Relaxed crystal structures

ScHf2N (Cmmm), relaxed in r2SCAN:
{"group": "Cmmm", "cell": {"a": 4.778, "b": 9.299, "c": 3.192}, "sites": [["Sc", "2a", 0, 0, 0], ["Hf", "4j", 0, 0.3411, 0.5], ["N", "2b", 0.5, 0, 0]]}

LuHf2N (Cmmm), relaxed in r2SCAN:
{"group": "Cmmm", "cell": {"a": 4.979, "b": 9.237, "c": 3.23}, "sites": [["Lu", "2a", 0, 0, 0], ["Hf", "4j", 0, 0.34, 0.5], ["N", "2b", 0.5, 0, 0]]}

ScZr2N (Cmmm), relaxed in PBEsol:
{"group": "Cmmm", "cell": {"a": 4.624, "b": 9.504, "c": 3.226}, "sites": [["Sc", "2a", 0, 0, 0], ["Zr", "4j", 0, 0.3438, 0.5], ["N", "2b", 0.5, 0, 0]]}

YTi2N (Cmmm), relaxed in r2SCAN:
{"group": "Cmmm", "cell": {"a": 4.971, "b": 8.696, "c": 3.081}, "sites": [["Y", "2a", 0, 0, 0], ["Ti", "4j", 0, 0.343, 0.5], ["N", "2b", 0.5, 0, 0]]}

LuTi2N (Cmmm), relaxed in r2SCAN:
{"group": "Cmmm", "cell": {"a": 4.804, "b": 8.642, "c": 3.078}, "sites": [["Lu", "2a", 0, 0, 0], ["Ti", "4j", 0, 0.3417, 0.5], ["N", "2b", 0.5, 0, 0]]}

TbTi2N (Cmmm), relaxed in r2SCAN:
{"group": "Cmmm", "cell": {"a": 5.004, "b": 8.663, "c": 3.061}, "sites": [["Tb", "2a", 0, 0, 0], ["Ti", "4j", 0, 0.3425, 0.5], ["N", "2b", 0.5, 0, 0]]}

YHf2N (Cmmm), relaxed in r2SCAN:
{"group": "Cmmm", "cell": {"a": 5.122, "b": 9.271, "c": 3.248}, "sites": [["Y", "2a", 0, 0, 0], ["Hf", "4j", 0, 0.3406, 0.5], ["N", "2b", 0.5, 0, 0]]}
